Relaxed structures: I41/amd ScVO4(101) on Pm-3m SrTiO3(110)

2 cells of ScVO4(101) on 3 of SrTiO3(110), with [010] along [1-11]; the film is strained by +4.7% and −0.2% in the plane and −2.6% along its normal. The learned potential PET-MAD placed the film on the substrate, for up to three pairs of terminations. DFT then relaxed up to 6 Å on each side of the interface, with the rest of the substrate held and the rest of the film rigid, and the same atoms of each slab alone.

The interface (127 O, 16 Sc, 21 Sr, 21 Ti and 16 V atoms), relaxed in r2SCAN+rVV10:
201
Lattice="3.902 5.5182 0 -7.804 5.5182 0 0 0 50.4" pbc="T T F"
O -5.85 4.438 6.988
O -1.948 4.438 6.988
O 1.954 4.438 6.988
O 0.002 2.602 7.894
O -3.9 8.12 7.894
O 0.002 8.12 7.894
Ti -1.95 3.034 8.017
Ti 1.952 3.034 8.017
Ti -1.95 8.552 8.017
Sr 0.002 0.075 8.07
Sr -3.901 5.593 8.07
Sr 0.001 5.593 8.07
O -5.852 6.721 9.307
O -1.95 6.721 9.307
O 1.952 6.721 9.307
O -1.952 3.964 9.567
O 1.951 3.964 9.567
O -1.952 9.482 9.567
Sr -3.901 2.793 10.84
Sr 0.001 2.793 10.84
O -3.902 5.501 10.802
O 0 5.502 10.802
Ti -5.851 5.583 10.794
Ti -1.949 5.583 10.794
Ti 1.953 5.583 10.794
Sr -3.901 8.312 10.84
O -3.902 11.02 10.802
O -1.951 1.38 12.186
O -5.853 4.139 12.186
O -1.951 4.139 12.186
O 1.951 4.139 12.186
O -5.853 6.898 12.186
O -1.951 6.898 12.186
Sr 0 0 13.566
O -3.902 2.759 13.566
Ti -1.951 2.759 13.566
O 0 2.759 13.566
Ti 1.951 2.759 13.566
Sr -3.902 5.518 13.566
Sr 0 5.518 13.566
O -3.902 8.277 13.566
Ti -1.951 8.277 13.566
O -1.951 1.38 14.946
O -5.853 4.139 14.946
O -1.951 4.139 14.946
O 1.951 4.139 14.946
O -5.853 6.898 14.946
O -1.951 6.898 14.946
O 0 0 16.325
Sr -3.902 2.759 16.325
Sr 0 2.759 16.325
Ti -5.853 5.518 16.325
O -3.902 5.518 16.325
Ti -1.951 5.518 16.325
O 0 5.518 16.325
Ti 1.951 5.518 16.325
Sr -3.902 8.277 16.325
O -1.951 1.38 17.705
O -5.853 4.139 17.705
O -1.951 4.139 17.705
O 1.951 4.139 17.705
O -5.853 6.898 17.705
O -1.951 6.898 17.705
Sr 0 0 19.084
O -3.902 2.759 19.084
Ti -1.951 2.759 19.084
O 0 2.759 19.084
Ti 1.951 2.759 19.084
Sr -3.902 5.518 19.084
Sr 0 5.518 19.084
O -3.902 8.277 19.084
Ti -1.951 8.277 19.084
O -1.925 4.186 20.339
O 1.964 4.178 20.415
O -2.002 9.674 20.405
O -5.835 6.929 20.524
O -1.973 1.422 20.574
O -1.959 6.931 20.556
Sr 0.079 2.8 21.736
O -3.916 5.391 21.744
Sr -3.91 8.237 21.731
Sr -0.046 8.279 21.749
O -0.002 5.482 21.829
O -0.01 0.092 21.858
Ti -5.801 5.542 21.861
Ti -1.934 5.542 21.896
Ti 1.95 5.523 21.889
O -1.941 3.801 22.859
O 2.1 3.848 23.026
O -2.136 9.418 23.051
O -5.699 6.637 23.394
O -2.09 6.58 23.437
O 1.886 6.572 23.538
Ti -1.928 2.827 24.31
O -0.078 8.191 24.449
O 0.048 2.655 24.526
Sr -7.702 5.652 24.485
Ti -1.974 8.345 24.493
Ti 2.01 2.892 24.601
O -3.915 7.901 25.017
Sr -4.05 5.458 25.121
Sr 0.142 5.602 25.456
O -1.982 4.114 25.579
O 2.287 4.366 25.568
O -2.235 9.618 25.74
O -5.807 7.699 26.895
Sc -4.039 9.156 27.014
O 0.115 0.242 27.167
O -1.5 5.812 27.346
O 0.212 7.883 27.27
Sc -2.25 3.805 27.528
O -4.082 5.13 27.638
O 1.209 5.293 27.721
V 0.72 1.627 27.932
O -0.627 2.771 28.174
V -1.109 7.239 28.162
O -2.565 8.212 28.184
O -4.625 9.462 29.07
V 1.787 5.038 29.217
V -4.039 5.101 29.314
O -2.629 4.105 29.532
O -6.596 6.849 29.508
O -0.791 6.97 29.778
O -5.402 4.435 30.084
O 2.036 6.532 30.054
O -3.898 6.603 30.091
O 0.51 4.382 30.174
Sc -3.125 8.569 30.296
Sc -1.063 2.961 30.407
Sc -5.731 6.257 31.44
Sc 0.212 6.201 31.47
O -4.931 8.223 31.718
O -3.4 10.335 31.678
O -2.878 2.641 31.793
O -1.367 4.783 31.804
O 0.043 2.162 31.962
O -2.053 7.799 32.019
V -2.758 4.164 32.571
O -4.153 5.2 32.572
O 1.7 5.2 32.572
V -4.709 9.682 32.571
V 0.268 2.04 33.631
O -6.144 6.517 33.625
O -0.291 6.517 33.625
V -1.683 7.558 33.631
O -2.447 3.941 34.201
O -4.398 9.46 34.201
O -1.049 1.379 34.496
O 0.422 3.528 34.47
O -3 6.897 34.496
O -1.529 9.046 34.47
Sc -4.622 5.492 34.742
Sc 1.231 5.492 34.742
Sc -1.375 3.188 35.88
Sc -3.326 8.706 35.88
O -4.946 7.299 36.121
O 0.907 7.299 36.121
O -6.42 5.153 36.158
O -0.567 5.153 36.158
O -3.552 4.744 36.425
O 2.301 4.744 36.425
O 0.146 2.16 36.994
V -6.263 6.643 36.992
V -0.41 6.643 36.992
O -1.805 7.678 36.994
O -1.845 3.478 38.046
O -3.796 8.996 38.046
V -3.237 4.519 38.052
V 2.616 4.519 38.052
O -5.952 6.42 38.622
O -0.099 6.42 38.622
O -4.596 3.875 38.864
O 1.257 3.875 38.864
O -3.057 6.009 38.864
O 2.796 6.009 38.864
Sc -0.279 2.429 39.184
Sc -2.23 7.947 39.184
Sc -4.938 5.709 40.279
Sc 0.915 5.709 40.279
O -2.077 2.077 40.574
O -0.568 4.226 40.563
O -4.028 7.595 40.574
O -2.519 9.745 40.563
O 0.764 1.69 40.981
O -1.186 7.208 40.981
O -3.399 4.614 41.209
O 2.454 4.614 41.209
V -1.958 3.6 41.336
V -3.909 9.118 41.336
O -5.302 5.963 42.596
O 0.551 5.963 42.596
V -6.754 6.998 42.639
V -0.901 6.998 42.639
O -1.882 3.554 42.974
O -3.833 9.072 42.974
Sc -3.697 4.833 43.169
Sc 2.156 4.833 43.169
O -0.266 0.717 43.403
O 1.331 2.969 43.411
O -2.217 6.235 43.403
O -0.62 8.487 43.411

The strained slab of I41/amd ScVO4(101) alone (64 O, 16 Sc and 16 V atoms), relaxed in r2SCAN+rVV10:
96
Lattice="3.902 5.5182 0 -7.804 5.5182 0 0 0 30.24" pbc="T T F"
O -7.326 5.697 7.022
O -1.473 5.697 7.022
O -5.725 7.954 7.029
O 0.128 7.954 7.029
Sc -2.3 3.838 7.267
Sc -4.251 9.356 7.267
O -4.112 5.12 7.474
O 1.741 5.119 7.474
V 0.76 1.673 7.79
O -0.695 2.705 7.847
V -1.192 7.191 7.79
O -2.646 8.223 7.847
V -4.031 5.067 9.111
V 1.822 5.068 9.111
O -2.591 4.05 9.236
O -4.542 9.569 9.236
O -6.752 6.976 9.447
O -0.899 6.975 9.447
O -5.422 4.435 9.876
O 0.431 4.435 9.875
O -3.917 6.594 9.871
O 1.936 6.594 9.871
Sc -1.042 2.951 10.163
Sc -2.993 8.469 10.163
Sc -5.735 6.254 11.244
Sc 0.118 6.254 11.244
O -2.937 2.657 11.589
O -1.382 4.778 11.578
O -4.887 8.175 11.588
O -3.333 10.296 11.578
O -0.004 2.192 11.793
O -1.954 7.711 11.793
V -2.756 4.155 12.385
O -4.151 5.191 12.387
O 1.702 5.191 12.387
V -4.707 9.674 12.385
V 0.27 2.031 13.445
O -6.142 6.509 13.439
O -0.289 6.509 13.439
V -1.681 7.55 13.445
O -2.445 3.933 14.015
O -4.396 9.451 14.015
O -1.047 1.371 14.311
O 0.423 3.52 14.285
O -2.998 6.889 14.311
O -1.528 9.038 14.285
Sc -4.62 5.484 14.557
Sc 1.233 5.484 14.557
Sc -1.373 3.179 15.695
Sc -3.324 8.698 15.695
O -4.944 7.29 15.935
O 0.909 7.29 15.935
O -6.418 5.145 15.972
O -0.566 5.145 15.972
O -3.551 4.735 16.239
O 2.302 4.735 16.239
O 0.147 2.152 16.809
V -6.261 6.634 16.807
V -0.408 6.634 16.807
O -1.804 7.67 16.809
O -1.843 3.469 17.861
V -3.235 4.51 17.867
V 2.618 4.51 17.867
O -3.794 8.987 17.861
O -5.95 6.411 18.437
O -0.098 6.411 18.437
O -4.594 3.866 18.678
O 1.259 3.866 18.678
O -3.055 6 18.679
O 2.798 6 18.679
Sc -0.278 2.421 18.999
Sc -2.229 7.939 18.999
Sc -4.937 5.7 20.094
Sc 0.916 5.7 20.094
O -2.075 2.068 20.389
O -0.566 4.218 20.377
O -4.026 7.586 20.389
O -2.517 9.736 20.377
O 0.766 1.681 20.796
O -1.185 7.199 20.796
O -3.397 4.606 21.024
O 2.456 4.606 21.024
V -1.956 3.591 21.151
V -3.907 9.11 21.151
O -5.301 5.955 22.41
O 0.552 5.955 22.41
V -6.753 6.99 22.453
V -0.9 6.99 22.453
O -1.881 3.546 22.789
O -3.832 9.064 22.789
Sc -3.695 4.824 22.984
Sc 2.158 4.824 22.984
O -0.264 0.708 23.218
O 1.333 2.961 23.226
O -2.215 6.227 23.218
O -0.618 8.479 23.226
